Relaxed structures from a DFT study of the Σ3 (552)/(112)[1-10] asymmetric tilt grain boundary in bcc Fe

They can include metastable forms and reference structures, such as a clean host or a free molecule. Learned potentials proposed many of the starting structures, and made any amorphous part.

One form of the boundary (Fe132, net moment 355.3 μB), relaxed in r2SCAN:
132
Lattice="8.1077 0 0.0058 0 7.4474 -0.0024 -2.0532 -0.5147 26.2276" pbc="T T T"
Fe 1.016 6.757 0.169
Fe 5.066 6.772 0.209
Fe 3.046 5.377 0.563
Fe 7.091 5.384 0.596
Fe 1.017 3.997 0.943
Fe 5.066 3.996 0.994
Fe 3.051 2.609 1.353
Fe 7.086 2.612 1.381
Fe 1.017 1.243 1.737
Fe 5.067 1.222 1.846
Fe 3.031 7.314 2.121
Fe 7.107 7.319 2.142
Fe 1.018 5.927 2.49
Fe 5.068 5.966 2.54
Fe 3.064 4.519 2.927
Fe 7.077 4.521 2.944
Fe 1.019 3.206 3.239
Fe 5.068 3.16 3.336
Fe 3.055 1.809 3.725
Fe 7.086 1.813 3.737
Fe 1.017 0.416 4.087
Fe 2.973 6.474 4.37
Fe 7.17 6.475 4.382
Fe 5.07 0.28 4.515
Fe 1.018 5.129 4.835
Fe 5.069 5.069 4.81
Fe 1.015 2.422 5.437
Fe 3.019 3.829 5.546
Fe 7.12 3.835 5.56
Fe 5.069 2.434 5.667
Fe 2.944 1.002 6.041
Fe 7.19 1.003 6.047
Fe 3.756 6.162 6.583
Fe 6.366 6.165 6.587
Fe 1.01 6.754 6.781
Fe 1.016 4.244 7.189
Fe 5.064 0.675 7.293
Fe 5.064 4.209 7.267
Fe 1.012 1.714 7.591
Fe 3.377 2.53 8.129
Fe 6.753 2.53 8.131
Fe 2.937 0.088 8.466
Fe 7.192 0.088 8.467
Fe 2.945 4.96 8.476
Fe 7.187 4.959 8.474
Fe 5.065 6.08 9.146
Fe 1.011 3.418 9.568
Fe 1.011 5.928 9.584
Fe 1.011 0.913 9.742
Fe 5.064 1.04 9.662
Fe 5.065 3.536 9.663
Fe 3.028 1.823 10.745
Fe 7.1 1.823 10.745
Fe 3.024 4.279 10.785
Fe 7.104 4.279 10.785
Fe 3.067 6.745 10.777
Fe 7.062 6.745 10.777
Fe 5.064 0.177 11.933
Fe 1.01 5.094 11.94
Fe 5.064 5.16 11.863
Fe 1.01 0.116 12.001
Fe 1.01 2.609 11.968
Fe 5.064 2.646 11.957
Fe -1.015 0.984 13.11
Fe 3.034 0.984 13.11
Fe -1.017 3.462 13.114
Fe 3.037 3.462 13.114
Fe -1.019 5.94 13.113
Fe 3.039 5.94 13.119
Fe 5.063 6.808 14.228
Fe 5.063 1.83 14.288
Fe 1.009 4.278 14.272
Fe 5.063 4.315 14.261
Fe 1.009 6.747 14.296
Fe 1.009 1.764 14.366
Fe -1.031 2.645 15.444
Fe 3.049 2.645 15.444
Fe -0.988 0.179 15.452
Fe 3.006 0.179 15.452
Fe -1.027 5.101 15.484
Fe 3.045 5.101 15.484
Fe 5.063 6.011 16.487
Fe 5.062 0.996 16.645
Fe 1.009 3.389 16.566
Fe 1.009 5.884 16.567
Fe 5.063 3.506 16.661
Fe 1.008 0.844 17.083
Fe -1.114 1.965 17.755
Fe 3.128 1.964 17.752
Fe -1.119 6.836 17.762
Fe 3.136 6.836 17.763
Fe -0.679 4.394 18.098
Fe 2.696 4.395 18.1
Fe 5.061 5.21 18.638
Fe 1.009 6.249 18.936
Fe 1.009 2.715 18.962
Fe 5.058 2.68 19.04
Fe 5.063 0.171 19.448
Fe -0.293 0.759 19.641
Fe 2.317 0.762 19.646
Fe -1.116 5.921 20.182
Fe 3.129 5.922 20.187
Fe 1.005 4.491 20.562
Fe -1.047 3.089 20.669
Fe 3.054 3.095 20.683
Fe 5.059 4.502 20.792
Fe 5.055 1.795 21.394
Fe 1.005 1.855 21.418
Fe 1.003 6.644 21.714
Fe -1.097 0.449 21.847
Fe 3.1 0.45 21.859
Fe 5.056 6.508 22.142
Fe -1.012 5.111 22.492
Fe 3.018 5.115 22.504
Fe 1.006 3.764 22.893
Fe 5.055 3.718 22.99
Fe -1.003 2.403 23.285
Fe 3.01 2.405 23.302
Fe 1.005 0.958 23.689
Fe 5.056 0.997 23.738
Fe -1.033 -0.395 24.087
Fe 3.042 -0.389 24.108
Fe 1.006 5.702 24.383
Fe 5.056 5.681 24.492
Fe -1.012 4.312 24.848
Fe 3.022 4.315 24.876
Fe 1.008 2.928 25.234
Fe 5.056 2.928 25.286
Fe -1.017 1.541 25.633
Fe 3.027 1.547 25.666
Fe 1.008 0.152 26.02
Fe 5.057 0.168 26.06

One form of the boundary (Fe138, net moment 369.8 μB), relaxed in r2SCAN:
138
Lattice="8.1077 0 0.0069 4.0538 7.4474 -0.0028 4.0277 2.7333 27.3757" pbc="T T T"
Fe 2.027 3.724 0
Fe 6.081 3.724 0
Fe 4.054 2.319 0.401
Fe 8.108 2.351 0.378
Fe 2.035 0.955 0.78
Fe 6.072 0.955 0.78
Fe 4.053 7.033 1.161
Fe 8.107 7.025 1.249
Fe 6.071 5.663 1.544
Fe 10.143 5.663 1.543
Fe 4.053 4.271 1.933
Fe 8.107 4.313 1.931
Fe 2.024 2.863 2.348
Fe 6.083 2.863 2.348
Fe 8.107 1.525 2.642
Fe 4.053 1.531 2.777
Fe 6.112 7.601 3.144
Fe 10.102 7.601 3.144
Fe 4.053 6.211 3.516
Fe 6.009 4.817 3.791
Fe 10.205 4.818 3.791
Fe 8.107 6.072 3.914
Fe 8.107 3.421 4.19
Fe 4.053 3.462 4.299
Fe 8.107 0.768 4.85
Fe 2.037 2.167 4.938
Fe 6.069 2.168 4.939
Fe 4.053 0.759 5.101
Fe 5.997 6.787 5.459
Fe 10.217 6.787 5.459
Fe 6.82 4.493 5.992
Fe 9.394 4.494 5.992
Fe 4.054 5.107 6.18
Fe 8.107 2.475 6.636
Fe 4.053 2.601 6.648
Fe 8.107 6.47 6.733
Fe 12.161 7.443 6.977
Fe 2.275 0.86 7.588
Fe 5.831 0.86 7.587
Fe 6.02 3.3 7.877
Fe 10.194 3.3 7.877
Fe 5.989 5.846 7.88
Fe 10.224 5.845 7.88
Fe 8.107 4.344 8.592
Fe 8.107 1.749 8.969
Fe 4.053 1.765 9.044
Fe 4.053 4.259 8.977
Fe 12.161 6.695 9.142
Fe 8.107 6.757 9.099
Fe 6.071 2.578 10.17
Fe 10.142 2.578 10.17
Fe 6.109 5.047 10.184
Fe 10.104 5.047 10.184
Fe 6.075 7.57 10.162
Fe 10.139 7.569 10.162
Fe 4.053 3.419 11.348
Fe 8.107 3.435 11.258
Fe 12.16 8.393 11.342
Fe 8.107 5.903 11.37
Fe 12.16 5.887 11.39
Fe 8.107 8.368 11.378
Fe 6.081 1.768 12.514
Fe 10.132 1.768 12.514
Fe 6.09 4.246 12.518
Fe 10.123 4.246 12.518
Fe 6.08 6.736 12.521
Fe 10.132 6.736 12.521
Fe 4.052 2.592 13.683
Fe 8.106 2.601 13.659
Fe 4.052 5.079 13.687
Fe 8.106 5.079 13.687
Fe 8.106 7.557 13.716
Fe 12.16 7.566 13.691
Fe 6.08 3.422 14.853
Fe 10.132 3.422 14.853
Fe 6.09 5.912 14.856
Fe 10.123 5.912 14.856
Fe 6.081 8.389 14.861
Fe 10.131 8.389 14.861
Fe 4.052 1.764 16.032
Fe 8.106 1.79 15.997
Fe 4.052 4.271 15.984
Fe 8.106 4.255 16.005
Fe 12.16 6.739 16.026
Fe 8.106 6.723 16.117
Fe 6.074 2.588 17.212
Fe 10.138 2.588 17.212
Fe 6.108 5.111 17.191
Fe 10.104 5.111 17.191
Fe 6.071 7.58 17.204
Fe 10.141 7.58 17.204
Fe 4.052 3.463 18.232
Fe 8.106 3.401 18.276
Fe 12.16 8.392 18.33
Fe 12.16 5.899 18.398
Fe 8.106 8.409 18.406
Fe 8.106 5.814 18.783
Fe 5.988 4.312 19.494
Fe 10.223 4.312 19.494
Fe 6.019 6.858 19.498
Fe 10.193 6.858 19.498
Fe 10.382 9.297 19.787
Fe 13.938 9.297 19.787
Fe 4.052 2.715 20.398
Fe 8.106 3.688 20.641
Fe 12.16 7.556 20.727
Fe 8.106 7.683 20.738
Fe 12.159 5.05 21.195
Fe 6.819 5.664 21.383
Fe 9.393 5.664 21.383
Fe 5.996 3.371 21.916
Fe 10.216 3.37 21.915
Fe 12.159 9.399 22.274
Fe 10.144 7.99 22.436
Fe 14.176 7.991 22.436
Fe 8.106 9.389 22.525
Fe 12.16 6.695 23.076
Fe 8.106 6.737 23.184
Fe 8.106 4.085 23.46
Fe 6.008 5.34 23.584
Fe 10.204 5.34 23.583
Fe 12.16 3.947 23.859
Fe 6.111 2.557 24.23
Fe 10.101 2.557 24.23
Fe 12.16 8.627 24.598
Fe 8.106 8.633 24.732
Fe 10.13 7.295 25.026
Fe 14.189 7.295 25.026
Fe 8.105 5.845 25.444
Fe 12.159 5.887 25.441
Fe 6.07 4.495 25.831
Fe 10.141 4.495 25.831
Fe 8.105 3.132 26.126
Fe 12.159 3.125 26.214
Fe 10.14 9.203 26.594
Fe 14.178 9.203 26.594
Fe 8.105 7.807 26.996
Fe 12.159 7.839 26.973

The cleaved cell (Fe12, net moment 32.7 μB), relaxed in r2SCAN:
12
Lattice="4.0538 0 0 0 2.4825 0 0 0 27.0429" pbc="T T F"
Fe 2.028 0.636 7.152
Fe 0.001 1.693 8.219
Fe 2.028 2.479 9.434
Fe 0.001 0.836 10.606
Fe 2.028 1.663 11.77
Fe 0.001 0.007 12.934
Fe 2.028 0.82 14.109
Fe 0.001 1.646 15.273
Fe 2.028 2.473 16.437
Fe 0.001 0.83 17.609
Fe 2.028 1.616 18.824
Fe 0.001 0.191 19.891
